Relaxed structures: P63/mmc Ti(10-11) on R-3c LaAlO3(11-20)

5 cells of Ti(10-11) on 2 of LaAlO3(11-20), with [1-543] along [1-102]; the film is strained by +3.2% and +1.0% in the plane and −2.3% along its normal. The learned potential PET-MAD placed the film on the substrate, for up to three pairs of terminations. DFT then relaxed up to 6 Å on each side of the interface, with the rest of the substrate held and the rest of the film rigid, and the same atoms of each slab alone.

The interface (Al28La28O84Ti60), relaxed in r2SCAN+rVV10:
200
Lattice="5.3191 7.5582 0 -5.3598 7.5582 0 0 0 44.8" pbc="T T F"
O 1.663 3.761 7.1
O -1.699 7.576 7.104
O 3.64 7.576 7.104
O 1.642 11.319 7.1
La -2.687 5.672 8.027
O -0.013 5.671 8.008
La 2.653 5.672 8.027
O -0.034 13.23 8.008
O -0.005 1.888 8.132
La -2.697 9.449 8.069
O -0.025 9.446 8.132
La 2.642 9.449 8.069
Al 0.2 3.797 8.194
Al -0.233 7.542 8.195
Al 5.107 7.542 8.195
Al 0.18 11.356 8.194
O -1.448 3.825 9.204
O -3.925 7.513 9.213
O 1.415 7.513 9.213
O -1.469 11.383 9.204
O 1.177 3.83 9.703
O -1.211 7.504 9.704
O 4.129 7.504 9.704
O 1.157 11.388 9.703
O -2.693 9.448 10.688
O 2.646 9.448 10.688
La -0.005 1.89 10.795
La -0.015 5.671 10.815
Al -2.693 7.565 10.791
Al 2.647 7.565 10.791
La -0.025 9.449 10.795
Al -2.698 11.329 10.79
Al 2.641 11.329 10.79
La -0.035 13.229 10.815
O -2.686 5.668 10.882
O 2.654 5.668 10.882
O -1.229 3.7 12.005
O -4.14 7.638 12.007
O 1.199 7.638 12.007
O -1.25 11.258 12.005
O 1.455 3.691 12.273
O -1.487 7.644 12.273
O 3.853 7.644 12.273
O 1.435 11.249 12.273
O -0.015 5.669 13.318
O -0.036 13.227 13.318
Al 0 0 13.469
Al -0.01 3.779 13.469
La -2.685 5.669 13.469
La 2.654 5.669 13.469
Al -0.02 7.558 13.469
La -2.695 9.448 13.469
La 2.644 9.448 13.469
Al -0.03 11.337 13.469
O -0.005 1.89 13.619
O -0.025 9.448 13.619
O -1.42 3.885 14.731
O -3.95 7.452 14.731
O 1.39 7.452 14.731
O -1.441 11.444 14.731
O 1.249 3.885 14.881
O -1.28 7.452 14.881
O 4.06 7.452 14.881
O 1.229 11.444 14.881
O -2.695 9.448 15.993
O 2.644 9.448 15.993
La -0.005 1.89 16.143
Al -2.68 3.779 16.143
Al 2.659 3.779 16.143
La -0.015 5.669 16.143
Al -2.69 7.558 16.143
Al 2.649 7.558 16.143
La -0.025 9.448 16.143
La -0.036 13.227 16.143
O -2.685 5.669 16.294
O 2.654 5.669 16.294
O -1.27 3.673 17.405
O -4.1 7.665 17.405
O 1.239 7.665 17.405
O -1.29 11.231 17.405
O 1.4 3.673 17.556
O -1.431 7.665 17.556
O 3.909 7.665 17.556
O 1.38 11.231 17.556
O -0.015 5.669 18.668
O -0.036 13.227 18.668
Al 0 0 18.818
Al -0.01 3.779 18.818
La -2.685 5.669 18.818
La 2.654 5.669 18.818
Al -0.02 7.558 18.818
La -2.695 9.448 18.818
La 2.644 9.448 18.818
Al -0.03 11.337 18.818
O -0.005 1.89 18.969
O -0.025 9.448 18.969
O -1.409 3.898 20.099
O -3.948 7.447 20.07
O 1.385 7.435 20.095
O -1.433 11.452 20.091
O 1.253 3.9 20.233
O -1.279 7.447 20.234
O 4.062 7.445 20.242
O 1.229 11.441 20.243
O 2.655 9.447 21.283
O -2.703 9.451 21.293
La -0.027 1.895 21.472
La -0.016 5.674 21.474
Al -2.695 7.579 21.492
Al 2.654 7.574 21.526
La -0.009 9.451 21.481
Al -2.699 11.319 21.504
Al 2.634 11.318 21.529
La -0.037 13.22 21.467
O -2.698 5.672 21.65
O 2.667 5.662 21.677
O -4.12 7.722 22.729
O -1.292 3.657 22.788
O 1.255 7.705 22.767
O -1.301 11.162 22.786
O 1.37 3.644 22.919
O -1.421 7.713 22.917
O 3.909 7.716 22.947
O 1.379 11.152 22.959
O -0.023 13.207 23.913
O -0.004 5.693 23.998
Al -0.038 3.81 24.111
Al -5.337 7.537 24.116
Al 0 7.57 24.093
La 2.706 5.601 24.198
La -2.755 5.71 24.176
Al -0.037 11.29 24.16
La -2.74 9.44 24.263
La 2.7 9.427 24.41
O -0.08 1.942 24.53
O 0.041 9.411 24.508
O -3.896 7.526 25.347
O -1.291 4.14 25.528
O 1.275 7.298 25.509
O -1.378 11.45 25.471
Ti -0.134 5.861 26.312
Ti 0.1 8.805 26.598
Ti -0.037 3.003 26.731
Ti -0.029 0.229 26.819
Ti -0.137 12.43 26.798
Ti -2.55 7.687 27.014
Ti -2.588 4.463 27.116
Ti 2.548 6.888 27.063
Ti -2.535 10.844 27.092
Ti 2.741 9.351 27.844
Ti 1.166 4.737 28.731
Ti 1.092 1.731 28.828
Ti -4.149 6.263 28.847
Ti 0.875 10.918 28.911
Ti 0.97 7.773 29.009
Ti -1.304 6.26 29.144
Ti -1.414 9.322 29.173
Ti -1.402 12.468 29.238
Ti -1.267 3.429 29.291
Ti 4.047 7.694 29.342
Ti -3.019 4.826 31.048
Ti -3.011 7.8 31.005
Ti 2.297 9.351 30.996
Ti -3.039 10.828 30.988
Ti 2.295 6.275 31.07
Ti -0.106 1.779 31.464
Ti -0.114 4.803 31.464
Ti -0.122 7.826 31.464
Ti -0.13 10.849 31.464
Ti -0.138 13.873 31.464
Ti -1.788 3.293 33.214
Ti -1.796 6.316 33.214
Ti 3.539 7.828 33.214
Ti -1.805 9.34 33.214
Ti -1.813 12.363 33.214
Ti 1.118 3.294 33.64
Ti 1.11 6.317 33.64
Ti -4.233 7.829 33.64
Ti 1.102 9.34 33.64
Ti 1.094 12.364 33.64
Ti -0.555 1.78 35.372
Ti -0.564 4.804 35.372
Ti -0.572 7.827 35.372
Ti -0.58 10.85 35.372
Ti -0.588 13.874 35.372
Ti 2.386 4.811 35.842
Ti -2.958 6.323 35.842
Ti 2.377 7.834 35.842
Ti -2.966 9.346 35.842
Ti 2.369 10.858 35.842
Ti 0.586 3.298 37.397
Ti 0.578 6.321 37.397
Ti -4.765 7.833 37.397
Ti 0.57 9.344 37.397
Ti 0.562 12.367 37.397
Ti -1.836 4.817 37.836
Ti 3.499 6.329 37.836
Ti -1.844 7.84 37.836
Ti 3.491 9.352 37.836
Ti -1.853 10.863 37.836

The strained slab of P63/mmc Ti(10-11) alone (Ti60), relaxed in r2SCAN+rVV10:
60
Lattice="5.3191 7.5582 0 -5.3598 7.5582 0 0 0 24" pbc="T T F"
Ti -0.133 0.246 6.425
Ti -0.142 3.276 6.425
Ti -0.15 6.293 6.422
Ti -0.158 9.32 6.427
Ti -0.167 12.344 6.422
Ti -2.492 4.764 6.902
Ti 2.845 6.27 6.904
Ti -2.497 7.779 6.908
Ti 2.839 9.294 6.909
Ti -2.507 10.811 6.906
Ti 1.04 1.759 8.484
Ti 1.043 4.782 8.488
Ti -4.303 6.293 8.487
Ti 1.026 7.805 8.485
Ti 1.021 10.829 8.486
Ti -1.345 3.252 8.954
Ti -1.351 6.266 8.954
Ti 3.981 7.779 8.954
Ti -1.364 9.295 8.955
Ti -1.367 12.318 8.953
Ti -3.015 4.766 10.69
Ti 2.32 6.276 10.689
Ti -3.023 7.788 10.688
Ti 2.312 9.301 10.688
Ti -3.032 10.813 10.689
Ti -0.087 1.736 11.124
Ti -0.095 4.759 11.124
Ti -0.103 7.782 11.124
Ti -0.111 10.806 11.124
Ti -0.119 13.829 11.124
Ti -1.769 3.249 12.873
Ti -1.777 6.273 12.873
Ti 3.558 7.784 12.873
Ti -1.785 9.296 12.873
Ti -1.794 12.319 12.873
Ti 1.137 3.25 13.3
Ti 1.129 6.273 13.3
Ti -4.214 7.785 13.3
Ti 1.121 9.297 13.3
Ti 1.113 12.32 13.3
Ti -0.536 1.737 15.031
Ti -0.545 4.76 15.031
Ti -0.553 7.783 15.031
Ti -0.561 10.807 15.031
Ti -0.569 13.83 15.031
Ti 2.405 4.767 15.502
Ti -2.939 6.279 15.502
Ti 2.397 7.791 15.502
Ti -2.947 9.302 15.502
Ti 2.388 10.814 15.502
Ti 0.605 3.254 17.056
Ti 0.597 6.277 17.056
Ti -4.746 7.789 17.056
Ti 0.589 9.3 17.056
Ti 0.581 12.324 17.056
Ti -1.817 4.773 17.495
Ti 3.518 6.285 17.495
Ti -1.825 7.796 17.495
Ti 3.51 9.308 17.495
Ti -1.833 10.82 17.495

The interface (Al28La28O84Ti60), relaxed in r2SCAN+rVV10:
200
Lattice="5.3191 7.5582 0 -5.3598 7.5582 0 0 0 44.8" pbc="T T F"
O 1.631 3.772 7.143
O -3.703 7.579 7.098
O 1.637 7.579 7.098
O 1.61 11.33 7.143
O -0.18 5.679 7.945
O -0.201 13.237 7.945
O -0.112 1.883 8.112
La -2.744 5.682 8.067
La 2.596 5.682 8.067
O -0.133 9.441 8.112
La -2.757 9.454 8.086
La 2.583 9.454 8.086
Al 0.139 3.81 8.212
Al -5.19 7.535 8.19
Al 0.149 7.535 8.19
Al 0.118 11.368 8.212
O -1.428 3.824 9.295
O -1.448 11.382 9.295
O -1.378 7.517 9.373
O 3.961 7.517 9.373
O -4.096 7.45 9.615
O 1.243 7.45 9.615
O 1.189 3.871 9.684
O 1.169 11.429 9.684
O -2.713 9.449 10.686
O 2.627 9.449 10.686
La -0.02 1.877 10.813
Al -2.672 3.773 10.809
La -0.058 5.689 10.838
Al -2.695 7.564 10.81
Al 2.644 7.564 10.81
La -0.04 9.436 10.813
Al -2.692 11.331 10.809
La -0.078 13.247 10.838
O -2.629 5.666 10.929
O 2.71 5.666 10.929
O -1.248 3.672 12.053
O -1.268 11.23 12.053
O -4.027 7.651 12.163
O -1.364 7.658 12.158
O 1.312 7.651 12.163
O 3.975 7.658 12.158
O 1.436 3.693 12.273
O 1.416 11.251 12.273
O -0.015 5.669 13.337
O -0.036 13.227 13.337
Al 0 0 13.488
Al -0.01 3.779 13.488
La -2.685 5.669 13.488
La 2.654 5.669 13.488
Al -0.02 7.558 13.488
La -2.695 9.448 13.488
La 2.644 9.448 13.488
Al -0.03 11.337 13.488
O -0.005 1.89 13.638
O -0.025 9.448 13.638
O -1.42 3.885 14.75
O -3.95 7.452 14.75
O 1.39 7.452 14.75
O -1.441 11.444 14.75
O 1.249 3.885 14.9
O -1.28 7.452 14.9
O 4.06 7.452 14.9
O 1.229 11.444 14.9
O -2.695 9.448 16.012
O 2.644 9.448 16.012
La -0.005 1.89 16.163
Al -2.68 3.779 16.163
Al 2.659 3.779 16.163
La -0.015 5.669 16.163
Al -2.69 7.558 16.163
Al 2.649 7.558 16.163
La -0.025 9.448 16.163
La -0.036 13.227 16.163
O -2.685 5.669 16.313
O 2.654 5.669 16.313
O -1.27 3.673 17.425
O -4.1 7.665 17.425
O 1.239 7.665 17.425
O -1.29 11.231 17.425
O 1.4 3.673 17.575
O -1.431 7.665 17.575
O 3.909 7.665 17.575
O 1.38 11.231 17.575
O -0.015 5.669 18.687
O -0.036 13.227 18.687
Al 0 0 18.837
Al -0.01 3.779 18.837
La -2.685 5.669 18.837
La 2.654 5.669 18.837
Al -0.02 7.558 18.837
La -2.695 9.448 18.837
La 2.644 9.448 18.837
Al -0.03 11.337 18.837
O -0.005 1.89 18.988
O -0.025 9.448 18.988
O -1.376 3.881 20.139
O -3.962 7.453 20.11
O 1.374 7.479 20.116
O 1.281 3.876 20.218
O 4.053 7.447 20.242
O -1.287 7.456 20.242
O -1.404 11.438 20.151
O 1.262 11.438 20.2
O -2.687 9.437 21.372
O 2.687 9.458 21.355
La -0.004 1.899 21.511
Al 2.631 3.785 21.534
La -0.008 5.665 21.53
Al -2.687 7.536 21.518
Al 2.65 7.573 21.52
La -0.043 9.449 21.488
Al 2.636 11.339 21.505
La -0.037 13.221 21.484
O -2.672 5.654 21.629
O 2.625 5.685 21.634
O -4.086 7.602 22.783
O 1.264 7.716 22.805
O 1.294 11.233 22.802
O -1.318 3.704 22.891
O 1.298 3.67 22.859
O -1.408 7.609 22.919
O 3.932 7.654 22.923
O -1.419 11.284 22.88
O 0.072 5.722 24.126
Al -0.02 7.648 24.133
Al -0.002 11.332 24.052
O -0.134 13.172 24.091
Al -0.029 15.053 24.107
Al 0.065 3.764 24.231
La -2.572 5.611 24.248
La 2.616 5.712 24.227
La -2.734 9.406 24.258
O -0.18 9.524 24.286
La 2.738 9.498 24.277
O 0.054 1.814 24.401
O 1.633 3.818 25.535
O -4.132 7.184 25.525
O 1.217 11.389 25.497
O 1.193 7.881 25.554
Ti 0.159 13.028 26.408
Ti 0.137 9.718 26.466
Ti 0.006 0.901 26.665
Ti -0.009 6.702 26.748
Ti 0.216 3.824 26.957
Ti -2.731 7.227 27.06
Ti 2.622 7.9 27.062
Ti 2.641 11.327 27.107
Ti 2.859 5.12 27.277
Ti -2.585 9.978 27.322
Ti -1.068 2.262 28.819
Ti -1.131 5.324 28.83
Ti 4.421 6.92 28.852
Ti -0.931 8.229 28.87
Ti -0.889 11.313 28.9
Ti 1.432 6.647 29.215
Ti -3.909 8.468 29.242
Ti 1.473 9.719 29.159
Ti 1.42 12.947 29.154
Ti 1.396 3.796 29.387
Ti -2.286 3.787 30.96
Ti 3.156 5.301 31.014
Ti -2.253 6.816 31.022
Ti 3.089 8.298 31.02
Ti -2.213 9.826 31.029
Ti 0.213 2.268 31.446
Ti 0.205 5.291 31.446
Ti 0.197 8.315 31.446
Ti 0.189 11.338 31.446
Ti 0.181 14.361 31.446
Ti 1.888 3.778 33.195
Ti -3.456 5.289 33.195
Ti 1.879 6.801 33.195
Ti -3.464 8.313 33.195
Ti 1.871 9.824 33.195
Ti -1.019 3.777 33.622
Ti -1.027 6.8 33.622
Ti 4.308 8.312 33.622
Ti -1.035 9.824 33.622
Ti -1.043 12.847 33.622
Ti 0.663 2.267 35.353
Ti 0.655 5.29 35.353
Ti -4.689 6.802 35.353
Ti 0.647 8.314 35.353
Ti 0.638 11.337 35.353
Ti -2.294 5.283 35.824
Ti 3.041 6.795 35.824
Ti -2.303 8.306 35.824
Ti 3.033 9.818 35.824
Ti -2.311 11.33 35.824
Ti -0.479 0.75 37.379
Ti -0.487 3.773 37.379
Ti -0.495 6.796 37.379
Ti -0.503 9.82 37.379
Ti -0.511 12.843 37.379
Ti 1.927 5.277 37.817
Ti -3.416 6.789 37.817
Ti 1.919 8.301 37.817
Ti -3.424 9.812 37.817
Ti 1.911 11.324 37.817

The interface (Al28La28O84Ti60), relaxed in r2SCAN+rVV10:
200
Lattice="5.3191 7.5582 0 -5.3598 7.5582 0 0 0 44.8" pbc="T T F"
O -1.704 3.759 7.09
O -3.671 7.579 7.089
O 1.669 7.579 7.089
O -1.724 11.317 7.09
La -2.686 5.67 8.03
O -0.015 5.668 7.984
La 2.654 5.67 8.03
O -0.036 13.226 7.984
O -0.003 1.89 8.117
O -0.024 9.448 8.117
La -2.694 9.451 8.074
La 2.645 9.451 8.074
Al -0.229 3.799 8.179
Al -5.141 7.539 8.178
Al 0.199 7.539 8.178
Al -0.25 11.357 8.179
O 1.404 3.832 9.243
O -1.435 7.505 9.238
O 3.905 7.505 9.238
O 1.383 11.39 9.243
O -1.219 3.844 9.668
O -4.151 7.489 9.666
O 1.188 7.489 9.666
O -1.239 11.403 9.668
O -2.695 9.447 10.676
O 2.645 9.447 10.676
La -0.006 1.892 10.798
Al -2.665 3.772 10.794
La -0.016 5.67 10.812
Al -2.705 7.566 10.793
Al 2.634 7.566 10.793
La -0.026 9.45 10.798
Al -2.685 11.33 10.794
La -0.036 13.229 10.812
O -2.683 5.67 10.899
O 2.656 5.67 10.899
O 1.286 3.697 12.089
O -1.315 7.64 12.086
O 4.024 7.64 12.086
O 1.266 11.255 12.089
O -1.396 3.671 12.195
O -3.972 7.663 12.196
O 1.367 7.663 12.196
O -1.417 11.23 12.195
O -0.015 5.669 13.321
O -0.036 13.227 13.321
Al 0 0 13.471
Al -0.01 3.779 13.471
La -2.685 5.669 13.471
La 2.654 5.669 13.471
Al -0.02 7.558 13.471
La -2.695 9.448 13.471
La 2.644 9.448 13.471
Al -0.03 11.337 13.471
O -0.005 1.89 13.622
O -0.025 9.448 13.622
O -1.42 3.885 14.733
O -3.95 7.452 14.733
O 1.39 7.452 14.733
O -1.441 11.444 14.733
O 1.249 3.885 14.884
O -1.28 7.452 14.884
O 4.06 7.452 14.884
O 1.229 11.444 14.884
O -2.695 9.448 15.995
O 2.644 9.448 15.995
La -0.005 1.89 16.146
Al -2.68 3.779 16.146
Al 2.659 3.779 16.146
La -0.015 5.669 16.146
Al -2.69 7.558 16.146
Al 2.649 7.558 16.146
La -0.025 9.448 16.146
La -0.036 13.227 16.146
O -2.685 5.669 16.297
O 2.654 5.669 16.297
O -1.27 3.673 17.408
O -4.1 7.665 17.408
O 1.239 7.665 17.408
O -1.29 11.231 17.408
O 1.4 3.673 17.559
O -1.431 7.665 17.559
O 3.909 7.665 17.559
O 1.38 11.231 17.559
O -0.015 5.669 18.67
O -0.036 13.227 18.67
Al 0 0 18.821
Al -0.01 3.779 18.821
La -2.685 5.669 18.821
La 2.654 5.669 18.821
Al -0.02 7.558 18.821
La -2.695 9.448 18.821
La 2.644 9.448 18.821
Al -0.03 11.337 18.821
O -0.005 1.89 18.971
O -0.025 9.448 18.971
O -1.383 3.895 20.123
O -3.987 7.447 20.131
O 1.358 7.434 20.123
O -1.403 11.457 20.13
O 1.278 3.911 20.216
O -1.303 7.431 20.219
O 4.031 7.437 20.206
O 1.266 11.459 20.185
O -2.687 9.448 21.272
O 2.64 9.445 21.284
La 0.012 1.882 21.487
La -0.016 5.665 21.473
Al -2.685 7.58 21.532
Al 2.662 7.579 21.509
La -0.044 9.449 21.476
Al -2.704 11.319 21.53
Al 2.625 11.316 21.493
La -0.034 13.232 21.469
O -2.693 5.665 21.667
O 2.664 5.676 21.698
O -1.327 3.621 22.839
O 1.278 7.706 22.841
O 1.285 11.154 22.805
O 1.36 3.605 22.87
O -4.038 7.742 22.869
O -1.39 7.711 22.886
O 3.97 7.751 22.867
O -1.351 11.168 22.856
O -0.028 13.245 23.914
O 0.001 5.645 23.988
Al 0.025 3.767 24.1
Al -0.059 7.529 24.118
Al 0.001 11.36 24.121
Al -0.02 0.048 24.166
La -2.752 5.63 24.181
La 2.7 5.74 24.207
La 2.592 9.462 24.273
La -2.641 9.476 24.402
O 0.061 1.924 24.53
O -0.101 9.398 24.57
O 1.422 11.385 25.383
O 3.99 7.431 25.511
O 1.241 4.06 25.562
O -1.263 7.158 25.571
Ti -0.157 5.462 26.338
Ti 0.104 2.521 26.613
Ti -0.037 8.325 26.744
Ti -0.082 11.09 26.82
Ti -0.135 14.013 26.814
Ti -2.554 3.665 27.018
Ti 2.548 4.45 27.08
Ti -2.594 6.876 27.133
Ti 2.814 8.038 27.099
Ti -2.604 9.543 27.849
Ti 1.157 6.6 28.747
Ti 1.07 9.607 28.84
Ti -4.466 7.978 28.921
Ti 1.168 12.631 28.863
Ti 0.985 3.554 29.033
Ti -1.4 2.012 29.192
Ti -1.298 5.07 29.158
Ti 3.95 6.421 29.253
Ti -1.275 7.907 29.307
Ti -1.306 11.194 29.355
Ti 2.305 8.065 31.002
Ti -3.043 9.545 31.012
Ti 2.316 11.096 31.021
Ti 2.295 5.058 31.085
Ti -3.024 6.511 31.058
Ti -0.104 0.484 31.478
Ti -0.112 3.507 31.478
Ti -0.121 6.531 31.478
Ti -0.129 9.554 31.478
Ti -0.137 12.577 31.478
Ti -1.795 5.021 33.228
Ti 3.541 6.533 33.228
Ti -1.803 8.045 33.228
Ti 3.532 9.556 33.228
Ti -1.811 11.068 33.228
Ti 1.12 1.999 33.655
Ti 1.112 5.022 33.655
Ti -4.232 6.534 33.655
Ti 1.103 8.045 33.655
Ti 1.095 11.069 33.655
Ti -0.562 3.509 35.386
Ti -0.57 6.532 35.386
Ti 4.765 8.043 35.386
Ti -0.578 9.555 35.386
Ti -0.586 12.579 35.386
Ti 2.387 3.516 35.856
Ti -2.956 5.028 35.856
Ti 2.379 6.539 35.856
Ti -2.964 8.051 35.856
Ti 2.371 9.563 35.856
Ti 0.588 2.002 37.411
Ti 0.58 5.026 37.411
Ti 0.572 8.049 37.411
Ti 0.563 11.072 37.411
Ti 0.555 14.096 37.411
Ti -1.835 3.522 37.849
Ti 3.501 5.033 37.849
Ti -1.843 6.545 37.849
Ti 3.493 8.057 37.849
Ti -1.851 9.568 37.849
